Relaxed structures: P4/nmm SrHBr(001) on Fm-3m K2Pt(110)

9 cells of SrHBr(001) on 4 of K2Pt(110), with [130] along [1-1-1]; the film is strained by +2.7% and −3.2% in the plane and +0.5% along its normal. The learned potential PET-MAD placed the film on the substrate, for up to three pairs of terminations. DFT then relaxed up to 6 Å on each side of the interface, with the rest of the substrate held and the rest of the film rigid, and the same atoms of each slab alone.

The interface (54 Br, 54 H, 72 K, 36 Pt and 54 Sr atoms), relaxed in r2SCAN+rVV10:
270
Lattice="10.5998 7.4952 0 -10.5998 7.4952 0 0 0 57.6" pbc="T T F"
K -7.949 5.721 6.978
K -2.649 5.721 6.978
K 2.651 5.721 6.978
K 7.951 5.721 6.978
K -7.948 9.267 6.974
K -2.648 9.267 6.974
K 2.652 9.267 6.974
K 7.952 9.267 6.974
Pt -5.306 7.491 7.132
Pt -0.006 7.491 7.132
Pt 5.294 7.491 7.132
Pt 10.594 7.491 7.132
Pt -2.655 3.746 9.554
Pt 2.645 3.746 9.554
Pt -2.655 11.241 9.554
Pt 2.645 11.241 9.554
K -0.002 1.88 9.654
K -5.3 5.613 9.658
K 0 5.613 9.658
K 5.3 5.613 9.658
K -5.302 9.375 9.654
K -0.002 9.375 9.654
K 5.298 9.375 9.654
K 0 13.108 9.658
Pt 0 0 12.266
K -2.65 1.874 12.266
K 2.65 1.874 12.266
K -7.95 5.621 12.266
K -2.65 5.621 12.266
K 2.65 5.621 12.266
K 7.95 5.621 12.266
Pt -5.3 7.495 12.266
Pt 0 7.495 12.266
Pt 5.3 7.495 12.266
K -2.65 9.369 12.266
K 2.65 9.369 12.266
K 0 1.874 14.916
Pt -2.65 3.748 14.916
Pt 2.65 3.748 14.916
K -5.3 5.621 14.916
K 0 5.621 14.916
K 5.3 5.621 14.916
K -5.3 9.369 14.916
K 0 9.369 14.916
K 5.3 9.369 14.916
Pt -2.65 11.243 14.916
Pt 2.65 11.243 14.916
K 0 13.117 14.916
Pt 0 0 17.566
K -2.65 1.874 17.566
K 2.65 1.874 17.566
K -7.95 5.621 17.566
K -2.65 5.621 17.566
K 2.65 5.621 17.566
K 7.95 5.621 17.566
Pt -5.3 7.495 17.566
Pt 0 7.495 17.566
Pt 5.3 7.495 17.566
K -2.65 9.369 17.566
K 2.65 9.369 17.566
K 0 1.874 20.215
Pt -2.65 3.748 20.215
Pt 2.65 3.748 20.215
K -5.3 5.621 20.215
K 0 5.621 20.215
K 5.3 5.621 20.215
K -5.3 9.369 20.215
K 0 9.369 20.215
K 5.3 9.369 20.215
Pt -2.65 11.243 20.215
Pt 2.65 11.243 20.215
K 0 13.117 20.215
Pt 0 0 22.865
K -2.65 1.874 22.865
K 2.65 1.874 22.865
K -7.95 5.621 22.865
K -2.65 5.621 22.865
K 2.65 5.621 22.865
K 7.95 5.621 22.865
Pt -5.3 7.495 22.865
Pt 0 7.495 22.865
Pt 5.3 7.495 22.865
K -2.65 9.369 22.865
K 2.65 9.369 22.865
K 0.026 1.914 25.434
K -0.025 13.09 25.449
Pt -2.644 3.791 25.474
K -5.328 5.607 25.497
K 5.312 9.372 25.522
Pt 2.633 11.179 25.49
Pt 2.677 3.821 25.558
K 0.018 5.657 25.584
K 5.318 5.667 25.604
K -5.316 9.332 25.572
K -0.029 9.333 25.602
Pt -2.678 11.195 25.572
K -7.979 5.699 27.939
K 7.99 9.294 27.936
Pt 0.009 0.015 27.979
K -8.016 9.28 28.025
K -2.723 5.665 28.053
K 8.023 5.714 28.084
K 2.73 9.342 28.119
K 2.624 5.718 28.238
Pt -5.397 7.41 28.237
K -2.683 9.257 28.229
Pt 5.386 7.58 28.32
Pt -0.023 7.491 28.357
Br 5.177 11.17 30.573
Br 0.58 4.345 30.659
Br -0.755 10.478 30.701
Br 6.44 5.137 30.836
Br -3.025 7.005 30.911
Br 2.841 7.793 30.912
Br 8.758 8.687 30.927
Br -6.61 9.639 30.875
Br 1.671 13.583 30.925
Sr -0.09 7.406 31.704
Sr 5.79 8.191 31.734
Sr -5.97 6.605 31.817
Sr 1.084 1.562 32.085
Sr -1.264 13.23 32.137
Sr -2.445 4.057 32.151
Sr 3.445 4.886 32.213
Sr -3.627 9.909 32.212
Sr 2.262 10.748 32.165
H -4.218 5.295 33.349
H -1.212 5.744 33.334
H 1.03 9.052 33.337
H 4.033 9.508 33.347
H 6.914 9.881 33.345
H -0.676 2.841 33.413
H 1.663 6.123 33.368
H 4.673 6.597 33.361
H 7.555 6.966 33.363
H -7.738 7.826 33.365
H -4.845 8.202 33.381
H -1.844 8.673 33.371
H 0.495 11.963 33.434
H 3.501 12.417 33.37
H -0.084 14.9 33.428
H 2.232 3.228 33.453
H -5.39 11.149 33.473
H -2.425 11.567 33.466
Sr -3.023 6.977 34.702
Sr 2.848 7.821 34.691
Sr 8.708 8.644 34.735
Sr 5.21 11.142 34.742
Sr 0.491 4.511 34.782
Sr 6.392 5.353 34.787
Sr -6.579 9.451 34.786
Sr -0.673 10.284 34.788
Sr 1.707 13.656 34.752
Br 1.087 1.57 35.903
Br -2.447 4.069 35.903
Br 3.442 4.901 35.903
Br -5.98 6.567 35.903
Br -0.091 7.4 35.903
Br 5.798 8.233 35.903
Br -3.624 9.898 35.903
Br 2.265 10.731 35.903
Br -1.269 13.229 35.903
Br 0.501 4.486 38.105
Br 6.389 5.319 38.105
Br -3.033 6.985 38.105
Br 2.856 7.817 38.105
Br 8.745 8.65 38.105
Br -6.566 9.483 38.105
Br -0.677 10.316 38.105
Br 5.212 11.149 38.105
Br 1.678 13.647 38.105
Sr 1.088 1.57 39.273
Sr -2.445 4.069 39.273
Sr 3.444 4.901 39.273
Sr -5.978 6.567 39.273
Sr -0.09 7.4 39.273
Sr 5.799 8.233 39.273
Sr -3.623 9.898 39.273
Sr 2.266 10.731 39.273
Sr -1.267 13.229 39.273
H -0.68 2.818 40.643
H 2.267 3.235 40.642
H -4.213 5.316 40.643
H -1.266 5.734 40.642
H 1.675 6.149 40.643
H 4.622 6.567 40.642
H 7.564 6.982 40.643
H -7.747 7.815 40.643
H -4.8 8.232 40.642
H -1.858 8.647 40.643
H 1.089 9.065 40.642
H 4.031 9.48 40.643
H 6.978 9.898 40.642
H -5.391 11.146 40.643
H -2.444 11.563 40.642
H 0.497 11.979 40.643
H 3.445 12.396 40.642
H -0.089 14.895 40.642
Sr 0.498 4.484 42.012
Sr 6.387 5.317 42.012
Sr -3.035 6.983 42.012
Sr 2.853 7.815 42.012
Sr 8.742 8.648 42.012
Sr -6.569 9.481 42.012
Sr -0.68 10.314 42.012
Sr 5.209 11.147 42.012
Sr 1.676 13.645 42.012
Br 1.087 1.57 43.18
Br -2.447 4.069 43.18
Br 3.442 4.901 43.18
Br -5.98 6.567 43.18
Br -0.091 7.4 43.18
Br 5.798 8.233 43.18
Br -3.624 9.898 43.18
Br 2.265 10.731 43.18
Br -1.269 13.229 43.18
Br 0.501 4.486 45.382
Br 6.389 5.319 45.382
Br -3.033 6.985 45.382
Br 2.856 7.817 45.382
Br 8.745 8.65 45.382
Br -6.566 9.483 45.382
Br -0.677 10.316 45.382
Br 5.212 11.149 45.382
Br 1.678 13.647 45.382
Sr 1.082 1.573 46.559
Sr -2.451 4.071 46.559
Sr 3.437 4.904 46.559
Sr -5.985 6.569 46.559
Sr -0.096 7.402 46.559
Sr 5.793 8.235 46.559
Sr -3.629 9.901 46.559
Sr 2.26 10.733 46.559
Sr -1.274 13.232 46.559
H -0.677 2.821 47.915
H 2.262 3.236 47.921
H -4.21 5.32 47.915
H -1.271 5.734 47.921
H 1.679 6.152 47.915
H 4.617 6.567 47.921
H 7.568 6.985 47.915
H -7.743 7.818 47.915
H -4.805 8.232 47.921
H -1.854 8.651 47.915
H 1.084 9.065 47.921
H 4.035 9.484 47.915
H 6.973 9.898 47.921
H -5.388 11.149 47.915
H -2.449 11.564 47.921
H 0.501 11.982 47.915
H 3.44 12.396 47.921
H -0.094 14.895 47.921
Sr 0.501 4.487 49.262
Sr 6.39 5.32 49.262
Sr -3.032 6.986 49.262
Sr 2.856 7.819 49.262
Sr 8.745 8.651 49.262
Sr -6.566 9.484 49.262
Sr -0.677 10.317 49.262
Sr 5.212 11.15 49.262
Sr 1.679 13.648 49.262
Br 1.09 1.575 50.544
Br -2.443 4.074 50.544
Br 3.446 4.907 50.544
Br -5.976 6.572 50.544
Br -0.088 7.405 50.544
Br 5.801 8.238 50.544
Br -3.621 9.903 50.544
Br 2.268 10.736 50.544
Br -1.265 13.235 50.544

The strained slab of P4/nmm SrHBr(001) alone (54 Br, 54 H and 54 Sr atoms), relaxed in r2SCAN+rVV10:
162
Lattice="10.5998 7.4952 0 -10.5998 7.4952 0 0 0 33.6" pbc="T T F"
Br 0.494 4.486 6.925
Br 6.384 5.317 6.925
Br -3.04 6.984 6.926
Br 2.851 7.816 6.926
Br 8.738 8.65 6.926
Br -6.573 9.482 6.925
Br -0.683 10.314 6.925
Br 5.205 11.148 6.925
Br 1.671 13.646 6.925
Sr 1.083 1.571 8.179
Sr -2.451 4.069 8.18
Sr 3.439 4.901 8.18
Sr -5.984 6.567 8.18
Sr -0.096 7.4 8.179
Sr 5.794 8.233 8.18
Sr -3.628 9.899 8.18
Sr 2.261 10.731 8.18
Sr -1.272 13.229 8.179
H -0.684 2.819 9.532
H 2.261 3.235 9.535
H -4.218 5.317 9.532
H -1.273 5.734 9.535
H 1.671 6.149 9.532
H 4.617 6.566 9.535
H 7.561 6.982 9.532
H -7.751 7.815 9.532
H -4.806 8.232 9.535
H -1.862 8.648 9.532
H 1.084 9.065 9.535
H 4.027 9.481 9.532
H 6.972 9.898 9.535
H -5.395 11.146 9.532
H -2.45 11.563 9.535
H 0.494 11.979 9.532
H 3.438 12.396 9.535
H -0.095 14.895 9.534
Sr 0.494 4.484 10.893
Sr 6.383 5.316 10.893
Sr -3.039 6.982 10.892
Sr 2.849 7.815 10.892
Sr 8.739 8.648 10.891
Sr -6.573 9.48 10.893
Sr -0.683 10.313 10.893
Sr 5.205 11.146 10.894
Sr 1.671 13.644 10.892
Br 1.083 1.567 12.058
Br -2.45 4.066 12.058
Br 3.439 4.899 12.058
Br -5.984 6.564 12.058
Br -0.095 7.397 12.058
Br 5.794 8.23 12.058
Br -3.628 9.895 12.058
Br 2.261 10.728 12.058
Br -1.272 13.227 12.058
Br 0.497 4.483 14.259
Br 6.386 5.316 14.259
Br -3.036 6.982 14.259
Br 2.852 7.815 14.259
Br 8.741 8.647 14.259
Br -6.57 9.48 14.259
Br -0.681 10.313 14.259
Br 5.208 11.146 14.259
Br 1.675 13.644 14.259
Sr 1.085 1.568 15.427
Sr -2.449 4.066 15.427
Sr 3.44 4.899 15.427
Sr -5.982 6.564 15.427
Sr -0.093 7.397 15.427
Sr 5.795 8.23 15.427
Sr -3.627 9.896 15.427
Sr 2.262 10.728 15.427
Sr -1.271 13.227 15.427
H -0.684 2.815 16.797
H 2.263 3.233 16.797
H -4.217 5.314 16.797
H -1.27 5.731 16.797
H 1.672 6.146 16.797
H 4.619 6.564 16.797
H 7.56 6.979 16.797
H -7.751 7.812 16.797
H -4.803 8.229 16.797
H -1.862 8.645 16.797
H 1.085 9.062 16.797
H 4.027 9.478 16.797
H 6.974 9.895 16.797
H -5.395 11.143 16.797
H -2.448 11.561 16.797
H 0.494 11.976 16.797
H 3.441 12.393 16.797
H -0.092 14.892 16.797
Sr 0.494 4.481 18.167
Sr 6.383 5.314 18.167
Sr -3.039 6.98 18.167
Sr 2.85 7.813 18.167
Sr 8.739 8.646 18.167
Sr -6.572 9.478 18.167
Sr -0.684 10.311 18.167
Sr 5.205 11.144 18.167
Sr 1.672 13.642 18.167
Br 1.083 1.567 19.334
Br -2.45 4.066 19.334
Br 3.439 4.899 19.334
Br -5.984 6.564 19.334
Br -0.095 7.397 19.334
Br 5.794 8.23 19.334
Br -3.628 9.895 19.334
Br 2.261 10.728 19.334
Br -1.272 13.227 19.334
Br 0.497 4.483 21.536
Br 6.386 5.316 21.536
Br -3.036 6.982 21.536
Br 2.852 7.815 21.536
Br 8.741 8.647 21.536
Br -6.57 9.48 21.536
Br -0.681 10.313 21.536
Br 5.208 11.146 21.536
Br 1.675 13.644 21.536
Sr 1.078 1.57 22.713
Sr -2.455 4.068 22.713
Sr 3.434 4.901 22.713
Sr -5.988 6.567 22.713
Sr -0.1 7.4 22.713
Sr 5.789 8.232 22.713
Sr -3.633 9.898 22.713
Sr 2.256 10.731 22.713
Sr -1.277 13.229 22.713
H -0.68 2.819 24.069
H 2.258 3.233 24.075
H -4.213 5.317 24.069
H -1.275 5.731 24.075
H 1.675 6.15 24.069
H 4.614 6.564 24.075
H 7.564 6.983 24.069
H -7.747 7.815 24.069
H -4.808 8.23 24.075
H -1.858 8.648 24.069
H 1.08 9.063 24.075
H 4.031 9.481 24.069
H 6.969 9.895 24.075
H -5.391 11.147 24.069
H -2.453 11.561 24.075
H 0.498 11.979 24.069
H 3.436 12.394 24.075
H -0.097 14.892 24.075
Sr 0.497 4.485 25.416
Sr 6.386 5.317 25.416
Sr -3.036 6.983 25.416
Sr 2.853 7.816 25.416
Sr 8.741 8.649 25.416
Sr -6.569 9.481 25.416
Sr -0.681 10.314 25.416
Sr 5.208 11.147 25.416
Sr 1.675 13.645 25.416
Br 1.087 1.573 26.698
Br -2.447 4.071 26.698
Br 3.442 4.904 26.698
Br -5.98 6.57 26.698
Br -0.091 7.402 26.698
Br 5.798 8.235 26.698
Br -3.624 9.901 26.698
Br 2.264 10.734 26.698
Br -1.269 13.232 26.698
